Relaxed structures from a DFT study of an ordered monolayer of the phosphonic acid C2H7O3P (R-PO(OH)2 → RPO3H* + ½ H2, R = ethyl) on bare Cu(111)

They can include metastable forms, forms that only their symmetry keeps from distorting, and reference structures, such as a clean host or a free molecule. Many lattices were held, and may come from another functional. Learned potentials proposed many of the starting structures, and made any amorphous part.

A slab (4 C, 28 Cu, 12 H, 6 O and 2 P atoms), relaxed in rev-vdW-DF2 with the first 14 atoms held:
52
Lattice="-6.2938 6.5407 0 -3.7763 -2.1802 0 0 0 30" pbc="T T F"
Cu -3.776 -0.727 1
Cu -1.259 -0.727 1
Cu -5.035 1.453 1
Cu -2.518 1.453 1
Cu -8.811 3.634 1
Cu -6.294 3.634 1
Cu -3.776 3.634 1
Cu -2.518 -1.453 3.055
Cu -6.294 0.727 3.055
Cu -3.776 0.727 3.055
Cu -1.259 0.727 3.055
Cu -7.553 2.907 3.055
Cu -5.035 2.907 3.055
Cu -6.294 5.087 3.055
Cu -2.531 0.014 5.143
Cu -7.543 4.348 5.128
Cu -6.291 6.536 5.135
Cu -5.038 -0.02 5.17
Cu -6.297 2.188 5.155
Cu -3.751 2.186 5.174
Cu -5.021 4.349 5.188
Cu -5.02 1.453 7.148
Cu -7.555 5.803 7.129
Cu -3.809 -0.726 7.218
Cu -8.812 3.635 7.201
Cu -2.511 1.455 7.339
Cu -3.756 3.629 7.282
Cu -6.283 3.652 7.255
O -2.744 -1.307 8.883
O -2.274 1.163 9.323
O -3.594 3.602 9.306
O -6.472 3.795 9.297
P -2.32 -0.235 9.937
H -4.44 2.555 10.03
H -6.817 5.069 9.991
P -6.616 2.491 10.106
O -5.173 2.006 10.512
O -7.2 5.871 10.507
H -4.399 -0.043 11.039
H -8.485 3.219 11.333
C -3.379 -0.248 11.391
C -7.545 2.725 11.637
H -3.36 -1.276 11.785
H -2.874 1.781 12.036
H -4.045 3.887 11.961
C -2.939 0.765 12.454
H -6.611 4.508 12.494
C -6.857 3.475 12.778
H -1.955 0.507 12.875
H -5.935 2.961 13.088
H -3.669 0.783 13.279
H -7.528 3.519 13.65

A slab (4 C, 28 Cu, 12 H, 6 O and 2 P atoms), relaxed in rev-vdW-DF2 with the first 14 atoms held:
52
Lattice="-6.2938 6.5407 0 -3.7763 -2.1802 0 0 0 30" pbc="T T F"
Cu -3.776 -0.727 1
Cu -1.259 -0.727 1
Cu -5.035 1.453 1
Cu -2.518 1.453 1
Cu -8.811 3.634 1
Cu -6.294 3.634 1
Cu -3.776 3.634 1
Cu -2.518 -1.453 3.055
Cu -6.294 0.727 3.055
Cu -3.776 0.727 3.055
Cu -1.259 0.727 3.055
Cu -7.553 2.907 3.055
Cu -5.035 2.907 3.055
Cu -6.294 5.087 3.055
Cu -3.772 -2.177 5.105
Cu -2.515 0.01 5.147
Cu -7.539 4.352 5.146
Cu -5.054 0.011 5.182
Cu -6.276 2.186 5.172
Cu -3.779 2.158 5.193
Cu -5.033 4.361 5.156
Cu -3.769 -0.729 7.159
Cu -1.242 -0.705 7.155
Cu -3.777 3.629 7.178
Cu -8.792 3.661 7.18
Cu -2.516 1.418 7.309
Cu -5.042 1.452 7.323
Cu -6.286 3.64 7.261
O -9.528 4.181 9.018
O -6.558 3.97 9.232
O -2.243 1.151 9.327
O -5.424 1.457 9.284
H -7.456 3.042 9.958
P -5.873 5.149 9.96
P -5.447 0.18 10.123
H -3.265 0.299 10.082
O -8.218 2.534 10.454
O -3.995 -0.144 10.657
H -1.437 -0.527 11.128
H -3.683 2.687 11.291
C -6.85 5.438 11.453
C -2.647 2.532 11.625
H -7.223 4.441 11.74
H -5.915 2.44 12.019
H -2.605 1.557 12.139
H -3.274 -1.62 12.397
C -5.97 1.48 12.554
C -6.141 6.09 12.641
H -4.98 1.271 12.985
H -5.284 5.482 12.968
H -6.687 1.597 13.382
H -6.842 6.168 13.489

A slab (4 C, 28 Cu, 12 H, 6 O and 2 P atoms), relaxed in rev-vdW-DF2 with the first 14 atoms held:
52
Lattice="-6.2938 6.5407 0 -3.7763 -2.1802 0 0 0 30" pbc="T T F"
Cu -3.776 -0.727 1
Cu -1.259 -0.727 1
Cu -5.035 1.453 1
Cu -2.518 1.453 1
Cu -8.811 3.634 1
Cu -6.294 3.634 1
Cu -3.776 3.634 1
Cu -2.518 -1.453 3.055
Cu -6.294 0.727 3.055
Cu -3.776 0.727 3.055
Cu -1.259 0.727 3.055
Cu -7.553 2.907 3.055
Cu -5.035 2.907 3.055
Cu -6.294 5.087 3.055
Cu -5.026 0.003 5.112
Cu -2.502 -0.024 5.144
Cu -3.791 2.187 5.122
Cu -3.772 -2.169 5.158
Cu -6.311 2.18 5.204
Cu -5.042 4.337 5.197
Cu -7.535 4.366 5.16
Cu -2.501 1.453 7.084
Cu -5.076 1.43 7.182
Cu -8.805 3.647 7.162
Cu -3.734 -0.709 7.253
Cu -1.228 -0.686 7.278
Cu -6.331 3.624 7.319
Cu -3.816 3.589 7.311
O -4.279 0.528 8.893
O -3.502 2.935 9.208
O -0.63 -0.328 9.325
O -6.936 3.669 9.325
P -3.742 1.589 9.9
H -1.713 0.618 10.001
H -8.117 2.932 9.966
P -6.596 4.941 10.144
O -2.434 1.032 10.59
O -5.107 4.883 10.61
H -5.776 2.198 10.911
C -4.865 1.719 11.3
H -8.533 5.147 11.489
H -5.136 0.681 11.551
C -7.475 4.965 11.722
H -7.409 3.948 12.142
H -0.644 0.471 12.307
H -3.996 3.475 12.277
C -4.292 2.446 12.522
C -6.952 5.996 12.729
H -3.417 1.913 12.925
H -5.937 5.741 13.066
H -5.055 2.494 13.316
H -1.318 -0.527 13.61

A slab (2 C, 16 Cu, 6 H, 3 O and 1 P atoms), relaxed in rev-vdW-DF2 with the first 8 atoms held:
28
Lattice="-2.5175 4.3604 0 -3.7763 -2.1802 0 0 0 30" pbc="T T F"
Cu -3.776 -0.727 1
Cu -1.259 -0.727 1
Cu -5.035 1.453 1
Cu -2.518 1.453 1
Cu -2.517 -1.454 3.055
Cu -3.776 0.727 3.055
Cu -1.259 0.727 3.055
Cu -2.517 2.907 3.055
Cu -5.013 0.008 5.107
Cu -3.775 -2.17 5.16
Cu -2.501 0.001 5.165
Cu -3.745 2.198 5.154
Cu -5.008 1.477 7.148
Cu -3.741 -0.706 7.203
Cu -2.48 1.481 7.191
Cu -3.754 3.611 7.305
O -4.731 -0.363 8.977
O -1.481 -0.648 9.394
P -1 0.683 10.026
H -2.564 -1.345 10.124
O -3.36 -1.726 10.677
H -3.12 1.119 10.986
C -2.088 1.204 11.368
H -1.893 2.284 11.497
H -2.061 -0.64 12.552
C -1.894 0.439 12.683
H -0.877 0.588 13.075
H -2.608 0.801 13.439

A slab (2 C, 16 Cu, 6 H, 3 O and 1 P atoms), relaxed in rev-vdW-DF2 with the first 8 atoms held:
28
Lattice="-2.5175 4.3604 0 -3.7763 -2.1802 0 0 0 30" pbc="T T F"
Cu -3.776 -0.727 1
Cu -1.259 -0.727 1
Cu -5.035 1.453 1
Cu -2.518 1.453 1
Cu -2.517 -1.454 3.055
Cu -3.776 0.727 3.055
Cu -1.259 0.727 3.055
Cu -2.517 2.907 3.055
Cu -2.492 0.021 5.138
Cu -6.269 2.187 5.114
Cu -5.036 0.018 5.163
Cu -3.761 2.174 5.173
Cu -3.748 -0.702 7.141
Cu -1.221 -0.702 7.166
Cu -2.484 1.437 7.295
Cu -5.012 1.495 7.251
O -5.634 1.738 9.152
O -2.444 1.424 9.329
H -3.476 0.618 10.084
P -1.898 2.681 10.064
O -4.236 0.179 10.629
H -3.928 3.272 11.076
C -2.952 2.969 11.496
H -3.536 -1.568 12.043
H -3.106 1.986 11.972
C -2.434 3.991 12.509
H -5.268 1.471 12.963
H -0.654 -0.245 13.318

A slab (2 C, 16 Cu, 6 H, 3 O and 1 P atoms), relaxed in rev-vdW-DF2 with the first 8 atoms held:
28
Lattice="5.035 0 0 2.5175 4.3604 0 0 0 30" pbc="T T F"
Cu 2.518 1.453 1
Cu 5.035 1.453 1
Cu 3.776 3.634 1
Cu 6.294 3.634 1
Cu 1.259 0.727 3.055
Cu 3.776 0.727 3.055
Cu 2.518 2.907 3.055
Cu 5.035 2.907 3.055
Cu 0.003 0.002 5.101
Cu 2.512 0.014 5.133
Cu 1.263 2.165 5.151
Cu 3.773 2.171 5.162
Cu 6.291 3.636 7.115
Cu 5.046 1.465 7.208
Cu 3.785 3.64 7.17
Cu 2.521 1.472 7.305
O 5.042 0.549 9.027
O 2.662 1.467 9.421
P 3.79 0.56 9.917
H 6.481 2.701 9.851
O 5.776 3.403 10.004
H 3.654 4.356 11.525
C 4.242 1.005 11.608
H 4.608 2.042 11.563
C 0.262 0.059 12.19
H 3.317 0.998 12.21
H 2.376 3.402 12.31
H 0.596 0.408 13.18

A slab (2 C, 20 Cu, 6 H, 3 O and 1 P atoms), relaxed in rev-vdW-DF2 with the first 10 atoms held:
32
Lattice="-5.035 4.3604 0 -3.7763 -2.1802 0 0 0 30" pbc="T T F"
Cu -3.776 -0.727 1
Cu -1.259 -0.727 1
Cu -7.552 1.453 1
Cu -5.035 1.453 1
Cu -2.518 1.453 1
Cu -2.518 -1.453 3.055
Cu -6.294 0.727 3.055
Cu -3.776 0.727 3.055
Cu -1.259 0.727 3.055
Cu -5.035 2.907 3.055
Cu -2.522 -0.023 5.121
Cu -6.283 2.149 5.143
Cu -5.038 4.352 5.128
Cu -5.047 -0.019 5.189
Cu -3.786 2.133 5.158
Cu -3.749 -0.785 7.217
Cu -7.574 1.421 7.167
Cu -2.522 1.431 7.215
Cu -6.268 3.598 7.171
Cu -5.093 1.439 7.34
O -2.778 0.32 8.94
O -5.17 1.081 9.44
P -3.777 0.778 10.036
H -6.325 0.421 10.231
H -4.427 -1.359 10.711
O -3.221 2.049 10.784
H -6.919 3.015 10.965
C -3.901 -0.549 11.245
C -2.558 -1.05 11.785
H -4.569 -0.21 12.054
H -2.056 -0.284 12.392
H -7.754 2.423 12.416

A slab (2 C, 20 Cu, 6 H, 3 O and 1 P atoms), relaxed in rev-vdW-DF2 with the first 10 atoms held:
32
Lattice="-5.035 4.3604 0 -3.7763 -2.1802 0 0 0 30" pbc="T T F"
Cu -3.776 -0.727 1
Cu -1.259 -0.727 1
Cu -7.552 1.453 1
Cu -5.035 1.453 1
Cu -2.518 1.453 1
Cu -2.518 -1.453 3.055
Cu -6.294 0.727 3.055
Cu -3.776 0.727 3.055
Cu -1.259 0.727 3.055
Cu -5.035 2.907 3.055
Cu -2.517 -0.007 5.141
Cu -6.286 2.152 5.131
Cu -5.03 4.336 5.117
Cu -5.057 -0.012 5.175
Cu -3.776 2.138 5.19
Cu -3.765 -0.774 7.166
Cu -7.558 1.457 7.184
Cu -6.284 3.621 7.177
Cu -5.042 1.449 7.274
Cu -2.513 1.394 7.308
O -5.538 1.634 9.209
O -2.446 1.361 9.342
P -5.57 0.375 10.087
H -3.379 0.487 10.061
O -4.124 -0.055 10.54
H -4.636 3.268 10.673
H -7.471 2.545 11.034
C -7.731 1.545 11.406
C -6.469 0.704 11.618
H -2.915 1.905 12.078
H -5.757 1.22 12.285
H -4.502 3.854 12.354

A slab (2 C, 20 Cu, 6 H, 3 O and 1 P atoms), relaxed in rev-vdW-DF2 with the first 10 atoms held:
32
Lattice="-5.035 4.3604 0 -3.7763 -2.1802 0 0 0 30" pbc="T T F"
Cu -3.776 -0.727 1
Cu -1.259 -0.727 1
Cu -7.552 1.453 1
Cu -5.035 1.453 1
Cu -2.518 1.453 1
Cu -2.518 -1.453 3.055
Cu -6.294 0.727 3.055
Cu -3.776 0.727 3.055
Cu -1.259 0.727 3.055
Cu -5.035 2.907 3.055
Cu -6.275 2.153 5.137
Cu -5.045 4.348 5.119
Cu -5.044 -0.011 5.168
Cu -2.535 -0.019 5.151
Cu -3.778 2.143 5.165
Cu -3.777 -0.778 7.231
Cu -2.538 1.433 7.225
Cu -7.553 1.454 7.161
Cu -6.306 3.59 7.172
Cu -5.038 1.484 7.319
O -1.455 1.144 8.977
O -4.744 1.414 9.413
P -5.222 0.085 10.048
H -3.665 2.091 10.13
H -2.276 -0.589 10.323
H -8.228 2.259 10.461
O -2.863 2.457 10.688
C -2.917 -1.182 10.993
C -4.169 -0.415 11.428
H -7.355 2.884 11.87
H -3.923 0.493 12.004
H -4.807 -1.046 12.069
